Relaxed structures from a DFT study of AlFI3 adsorbed on Al-terminated Al3Ti(110)

They can include metastable forms and reference structures, such as a clean host or a free molecule. Learned potentials proposed many of the starting structures, and made any amorphous part.

A slab (Al67FI3Ti18), relaxed in rev-vdW-DF2 with the first 48 atoms held:
89
Lattice="10.842 0 0 -2.7105 12.9145 0 0 0 27.5" pbc="T T F"
Al 1.355 2.152 6
Al 4.066 2.152 6
Al 6.776 2.152 6
Al 9.487 2.152 6
Al -1.355 6.457 6
Al 1.355 6.457 6
Al 4.066 6.457 6
Al 6.776 6.457 6
Al -1.355 10.762 6
Al 1.355 10.762 6
Al 4.066 10.762 6
Al 6.776 10.762 6
Al 0 0 7.355
Ti 2.711 0 7.355
Al 5.421 0 7.355
Ti 8.132 0 7.355
Ti 0 4.305 7.355
Al 2.71 4.305 7.355
Ti 5.421 4.305 7.355
Al 8.132 4.305 7.355
Al 0 8.61 7.355
Ti 2.711 8.61 7.355
Al 5.421 8.61 7.355
Ti 8.131 8.61 7.355
Al 1.355 2.152 8.71
Al 4.066 2.152 8.71
Al 6.776 2.152 8.71
Al 9.487 2.152 8.71
Al -1.355 6.457 8.71
Al 1.355 6.457 8.71
Al 4.066 6.457 8.71
Al 6.776 6.457 8.71
Al -1.355 10.762 8.71
Al 1.355 10.762 8.71
Al 4.066 10.762 8.71
Al 6.776 10.762 8.71
Ti 0 0 10.066
Al 2.711 0 10.066
Ti 5.421 0 10.066
Al 8.132 0 10.066
Al 0 4.305 10.066
Ti 2.71 4.305 10.066
Al 5.421 4.305 10.066
Ti 8.132 4.305 10.066
Ti 0 8.61 10.066
Al 2.711 8.61 10.066
Ti 5.421 8.61 10.066
Al 8.131 8.61 10.066
Al 1.355 2.149 11.414
Al 4.068 2.149 11.412
Al 6.778 2.155 11.413
Al 9.488 2.155 11.416
Al -1.352 6.462 11.413
Al 1.358 6.455 11.382
Al 4.062 6.453 11.389
Al 6.771 6.461 11.397
Al -1.356 10.759 11.412
Al 1.356 10.763 11.395
Al 4.062 10.764 11.409
Al 6.774 10.762 11.395
Ti 8.122 8.606 12.738
Ti 8.132 -0.001 12.783
Ti 0.005 4.321 12.781
Ti 5.421 4.314 12.779
Ti 2.71 8.609 12.765
Ti 0.001 12.896 12.793
Al 5.417 8.599 12.942
Al 5.423 0.006 12.965
Al 2.714 4.283 12.952
Al 8.135 4.351 13.038
Al -0.01 8.603 12.955
Al -2.707 12.894 13.01
Al 1.383 6.441 14.013
Al 4.056 6.451 14.027
Al 6.766 10.735 14.038
Al 1.364 10.762 14.042
Al 1.353 2.152 14.07
Al 4.066 2.151 14.069
Al 6.778 2.159 14.066
Al 9.492 2.162 14.069
Al 6.759 6.507 14.108
Al -1.37 10.705 14.134
Al 4.066 10.757 14.065
Al -1.341 6.497 14.165
F -1.19 6.754 16.078
I 6.448 7.227 17.071
I -1.215 10.113 17.134
Al 8.963 7.633 17.444
I -0.97 6.691 19.555

A slab (Al67FI3Ti18), relaxed in rev-vdW-DF2 with the first 48 atoms held:
89
Lattice="10.842 0 0 -2.7105 12.9145 0 0 0 27.5" pbc="T T F"
Al 1.355 2.152 6
Al 4.066 2.152 6
Al 6.776 2.152 6
Al 9.487 2.152 6
Al -1.355 6.457 6
Al 1.355 6.457 6
Al 4.066 6.457 6
Al 6.776 6.457 6
Al -1.355 10.762 6
Al 1.355 10.762 6
Al 4.066 10.762 6
Al 6.776 10.762 6
Al 0 0 7.355
Ti 2.711 0 7.355
Al 5.421 0 7.355
Ti 8.132 0 7.355
Ti 0 4.305 7.355
Al 2.71 4.305 7.355
Ti 5.421 4.305 7.355
Al 8.132 4.305 7.355
Al 0 8.61 7.355
Ti 2.711 8.61 7.355
Al 5.421 8.61 7.355
Ti 8.131 8.61 7.355
Al 1.355 2.152 8.71
Al 4.066 2.152 8.71
Al 6.776 2.152 8.71
Al 9.487 2.152 8.71
Al -1.355 6.457 8.71
Al 1.355 6.457 8.71
Al 4.066 6.457 8.71
Al 6.776 6.457 8.71
Al -1.355 10.762 8.71
Al 1.355 10.762 8.71
Al 4.066 10.762 8.71
Al 6.776 10.762 8.71
Ti 0 0 10.066
Al 2.711 0 10.066
Ti 5.421 0 10.066
Al 8.132 0 10.066
Al 0 4.305 10.066
Ti 2.71 4.305 10.066
Al 5.421 4.305 10.066
Ti 8.132 4.305 10.066
Ti 0 8.61 10.066
Al 2.711 8.61 10.066
Ti 5.421 8.61 10.066
Al 8.131 8.61 10.066
Al 6.777 2.147 11.408
Al 1.36 2.157 11.41
Al 4.065 2.15 11.395
Al 9.486 2.154 11.407
Al 1.356 6.46 11.414
Al 4.065 6.459 11.415
Al 6.776 6.455 11.412
Al 9.485 6.455 11.411
Al -1.357 10.762 11.381
Al 1.353 10.759 11.396
Al 4.07 10.761 11.412
Al 6.78 10.761 11.382
Ti 0 4.307 12.785
Ti 5.421 4.287 12.79
Ti 2.712 8.627 12.779
Ti 8.133 8.609 12.771
Ti -0.003 12.911 12.757
Ti 5.435 12.909 12.751
Al 0.006 0.019 12.943
Al 2.709 4.311 12.973
Al 8.13 4.293 12.991
Al 0.003 8.614 12.975
Al 5.418 8.631 12.997
Al 2.716 12.882 12.98
Al 4.053 2.142 14.047
Al -1.367 10.774 14.011
Al 6.804 10.781 14.01
Al 1.358 2.145 14.066
Al 6.783 2.108 14.103
Al 9.489 2.137 14.06
Al -1.354 6.457 14.066
Al 1.362 6.469 14.07
Al 4.065 6.464 14.07
Al 6.773 6.451 14.067
Al 1.333 10.748 14.112
Al 4.089 10.781 14.167
F 4.186 11.001 16.079
I 0.997 10.699 17.11
I 6.04 1.319 17.176
Al 3.357 11.684 17.48
I 4.501 10.919 19.548

A slab (Al67FI3Ti18), relaxed in rev-vdW-DF2 with the first 48 atoms held:
89
Lattice="10.842 0 0 -2.7105 12.9145 0 0 0 27.5" pbc="T T F"
Al 1.355 2.152 6
Al 4.066 2.152 6
Al 6.776 2.152 6
Al 9.487 2.152 6
Al -1.355 6.457 6
Al 1.355 6.457 6
Al 4.066 6.457 6
Al 6.776 6.457 6
Al -1.355 10.762 6
Al 1.355 10.762 6
Al 4.066 10.762 6
Al 6.776 10.762 6
Al 0 0 7.355
Ti 2.711 0 7.355
Al 5.421 0 7.355
Ti 8.132 0 7.355
Ti 0 4.305 7.355
Al 2.71 4.305 7.355
Ti 5.421 4.305 7.355
Al 8.132 4.305 7.355
Al 0 8.61 7.355
Ti 2.711 8.61 7.355
Al 5.421 8.61 7.355
Ti 8.131 8.61 7.355
Al 1.355 2.152 8.71
Al 4.066 2.152 8.71
Al 6.776 2.152 8.71
Al 9.487 2.152 8.71
Al -1.355 6.457 8.71
Al 1.355 6.457 8.71
Al 4.066 6.457 8.71
Al 6.776 6.457 8.71
Al -1.355 10.762 8.71
Al 1.355 10.762 8.71
Al 4.066 10.762 8.71
Al 6.776 10.762 8.71
Ti 0 0 10.066
Al 2.711 0 10.066
Ti 5.421 0 10.066
Al 8.132 0 10.066
Al 0 4.305 10.066
Ti 2.71 4.305 10.066
Al 5.421 4.305 10.066
Ti 8.132 4.305 10.066
Ti 0 8.61 10.066
Al 2.711 8.61 10.066
Ti 5.421 8.61 10.066
Al 8.131 8.61 10.066
Al 9.488 2.149 11.412
Al 1.356 2.153 11.41
Al 4.067 2.155 11.416
Al 6.775 2.152 11.415
Al -1.354 6.457 11.381
Al 1.351 6.457 11.382
Al 4.061 6.456 11.412
Al 6.778 6.454 11.396
Al -1.359 10.765 11.41
Al 1.356 10.764 11.406
Al 4.065 10.757 11.408
Al 6.776 10.759 11.394
Ti 2.71 0.003 12.785
Ti -0.002 4.304 12.771
Ti 5.419 4.322 12.778
Ti 2.696 8.603 12.75
Ti 8.134 8.606 12.758
Ti 5.421 12.895 12.79
Al -0.007 8.629 12.943
Al 0.001 0.001 12.967
Al 2.714 4.327 12.994
Al 8.128 4.309 12.978
Al 5.415 8.577 12.98
Al 2.711 12.908 12.996
Al -1.344 6.469 14.011
Al 1.327 6.476 14.01
Al 6.788 10.75 14.045
Al 9.48 2.145 14.069
Al 1.354 2.153 14.064
Al 4.072 2.166 14.07
Al 6.772 2.158 14.071
Al 6.799 6.442 14.116
Al 1.353 10.748 14.058
Al 4.057 10.718 14.104
Al -1.357 10.754 14.067
Al 4.042 6.476 14.164
F 3.94 6.689 16.077
I 7.128 6.409 17.111
I 4.777 9.925 17.18
Al 4.76 7.376 17.481
I 3.625 6.589 19.544

A slab (Al67FI3Ti18), relaxed in rev-vdW-DF2 with the first 48 atoms held:
89
Lattice="10.842 0 0 -2.7105 12.9145 0 0 0 27.5" pbc="T T F"
Al 1.355 2.152 6
Al 4.066 2.152 6
Al 6.776 2.152 6
Al 9.487 2.152 6
Al -1.355 6.457 6
Al 1.355 6.457 6
Al 4.066 6.457 6
Al 6.776 6.457 6
Al -1.355 10.762 6
Al 1.355 10.762 6
Al 4.066 10.762 6
Al 6.776 10.762 6
Al 0 0 7.355
Ti 2.711 0 7.355
Al 5.421 0 7.355
Ti 8.132 0 7.355
Ti 0 4.305 7.355
Al 2.71 4.305 7.355
Ti 5.421 4.305 7.355
Al 8.132 4.305 7.355
Al 0 8.61 7.355
Ti 2.711 8.61 7.355
Al 5.421 8.61 7.355
Ti 8.131 8.61 7.355
Al 1.355 2.152 8.71
Al 4.066 2.152 8.71
Al 6.776 2.152 8.71
Al 9.487 2.152 8.71
Al -1.355 6.457 8.71
Al 1.355 6.457 8.71
Al 4.066 6.457 8.71
Al 6.776 6.457 8.71
Al -1.355 10.762 8.71
Al 1.355 10.762 8.71
Al 4.066 10.762 8.71
Al 6.776 10.762 8.71
Ti 0 0 10.066
Al 2.711 0 10.066
Ti 5.421 0 10.066
Al 8.132 0 10.066
Al 0 4.305 10.066
Ti 2.71 4.305 10.066
Al 5.421 4.305 10.066
Ti 8.132 4.305 10.066
Ti 0 8.61 10.066
Al 2.711 8.61 10.066
Ti 5.421 8.61 10.066
Al 8.131 8.61 10.066
Al 1.358 2.153 11.393
Al 4.068 2.15 11.404
Al 6.774 2.152 11.387
Al 9.487 2.155 11.414
Al -1.355 6.454 11.413
Al 1.358 6.456 11.396
Al 4.068 6.46 11.404
Al 6.773 6.458 11.386
Al -1.357 10.761 11.416
Al 1.352 10.759 11.413
Al 4.063 10.764 11.412
Al 6.776 10.764 11.414
Ti 0.009 4.305 12.747
Ti 2.709 0.004 12.784
Ti 8.127 0.015 12.781
Ti 5.422 4.305 12.768
Ti 2.708 8.602 12.786
Ti 8.127 8.598 12.779
Al 2.715 4.306 12.929
Al -0.006 0.024 13.006
Al 8.143 4.305 12.981
Al -0.006 8.585 13.004
Al 5.417 8.622 12.965
Al 2.706 12.905 12.962
Al 6.761 2.147 14.028
Al 1.369 2.189 14.049
Al 6.76 6.465 14.027
Al 4.067 2.159 14.059
Al 1.369 6.417 14.057
Al 4.068 6.452 14.057
Al -1.362 10.754 14.071
Al 1.351 10.762 14.069
Al 4.066 10.767 14.071
Al 6.775 10.765 14.07
Al 9.499 2.183 14.157
Al -1.345 6.429 14.154
I 9.247 2.189 17.044
I 9.199 6.44 17.036
I 2.032 4.371 17.069
Al -0.362 4.331 17.908
F -0.522 4.326 19.561

A slab (Al67FI3Ti18), relaxed in rev-vdW-DF2 with the first 48 atoms held:
89
Lattice="10.842 0 0 -2.7105 12.9145 0 0 0 27.5" pbc="T T F"
Al 1.355 2.152 6
Al 4.066 2.152 6
Al 6.776 2.152 6
Al 9.487 2.152 6
Al -1.355 6.457 6
Al 1.355 6.457 6
Al 4.066 6.457 6
Al 6.776 6.457 6
Al -1.355 10.762 6
Al 1.355 10.762 6
Al 4.066 10.762 6
Al 6.776 10.762 6
Al 0 0 7.355
Ti 2.711 0 7.355
Al 5.421 0 7.355
Ti 8.132 0 7.355
Ti 0 4.305 7.355
Al 2.71 4.305 7.355
Ti 5.421 4.305 7.355
Al 8.132 4.305 7.355
Al 0 8.61 7.355
Ti 2.711 8.61 7.355
Al 5.421 8.61 7.355
Ti 8.131 8.61 7.355
Al 1.355 2.152 8.71
Al 4.066 2.152 8.71
Al 6.776 2.152 8.71
Al 9.487 2.152 8.71
Al -1.355 6.457 8.71
Al 1.355 6.457 8.71
Al 4.066 6.457 8.71
Al 6.776 6.457 8.71
Al -1.355 10.762 8.71
Al 1.355 10.762 8.71
Al 4.066 10.762 8.71
Al 6.776 10.762 8.71
Ti 0 0 10.066
Al 2.711 0 10.066
Ti 5.421 0 10.066
Al 8.132 0 10.066
Al 0 4.305 10.066
Ti 2.71 4.305 10.066
Al 5.421 4.305 10.066
Ti 8.132 4.305 10.066
Ti 0 8.61 10.066
Al 2.711 8.61 10.066
Ti 5.421 8.61 10.066
Al 8.131 8.61 10.066
Al 1.353 2.15 11.404
Al 4.063 2.153 11.394
Al 6.776 2.156 11.413
Al 9.49 2.152 11.387
Al -1.352 6.458 11.387
Al 1.353 6.459 11.404
Al 4.063 6.457 11.394
Al 6.776 6.454 11.413
Al -1.353 10.76 11.412
Al 1.359 10.765 11.413
Al 4.067 10.764 11.416
Al 6.777 10.76 11.414
Ti 5.412 4.305 12.747
Ti 2.713 0.007 12.786
Ti 8.136 0.012 12.779
Ti -0.001 4.305 12.769
Ti 2.712 8.605 12.785
Ti 8.136 8.595 12.78
Al 2.705 4.305 12.929
Al 5.428 0.025 13.004
Al 8.12 4.305 12.981
Al 0.005 8.619 12.962
Al 5.427 8.586 13.007
Al -2.706 12.903 12.965
Al 9.502 2.145 14.028
Al -1.34 6.463 14.027
Al 1.353 2.159 14.058
Al 4.052 2.192 14.053
Al 4.052 6.419 14.053
Al 1.354 6.451 14.058
Al -1.356 10.758 14.07
Al 1.36 10.762 14.069
Al 4.073 10.77 14.071
Al 6.778 10.759 14.07
Al 6.766 2.182 14.155
Al 6.765 6.428 14.157
I 7.036 2.179 17.041
I 7.042 6.431 17.041
I 3.387 4.313 17.07
Al 5.781 4.306 17.908
F 5.938 4.307 19.561
